Relaxed structures: CrSbS3

Biaxial strain was applied to a sheet of CrSbS3 in its plane. Positive strain is tensile. Only the atoms relaxed in the strained cells.

A sheet of CrSbS3, spin-polarized, relaxed in PBEsol (GPAW):
5
Lattice="3.7244 0 0 -1.8622 3.2255 0 0 0 19.2258" pbc="T T F"
S 0 2.15 6.519
Sb 1.862 1.075 8.024
S 0 0 9.728
Cr 0 0 11.936
S 1.862 1.075 12.749

A sheet of CrSbS3, -2.4% biaxial strain in its plane, spin-polarized, relaxed in PBEsol (GPAW):
5
Lattice="3.6345 0 0 -1.8172 3.1475 0 0 0 19.2258" pbc="T T F"
S 0 2.098 6.434
Sb 1.817 1.049 7.988
S 0 0 9.736
Cr 0 0 11.945
S 1.817 1.049 12.853

A sheet of CrSbS3, -1.2% biaxial strain in its plane, spin-polarized, relaxed in PBEsol (GPAW):
5
Lattice="3.6791 0 0 -1.8396 3.1862 0 0 0 19.2258" pbc="T T F"
S 0 2.124 6.475
Sb 1.84 1.062 8.005
S 0 0 9.732
Cr 0 0 11.94
S 1.84 1.062 12.804

A sheet of CrSbS3, +1.2% biaxial strain in its plane, spin-polarized, relaxed in PBEsol (GPAW):
5
Lattice="3.7685 0 0 -1.8843 3.2636 0 0 0 19.2258" pbc="T T F"
S 0 2.176 6.562
Sb 1.884 1.088 8.045
S 0 0 9.725
Cr 0 0 11.932
S 1.884 1.088 12.691

A sheet of CrSbS3, +2.4% biaxial strain in its plane, spin-polarized, relaxed in PBEsol (GPAW):
5
Lattice="3.8132 0 0 -1.9066 3.3023 0 0 0 19.2258" pbc="T T F"
S 0 2.202 6.61
Sb 1.907 1.101 8.07
S 0 0 9.726
Cr 0 0 11.93
S 1.907 1.101 12.62
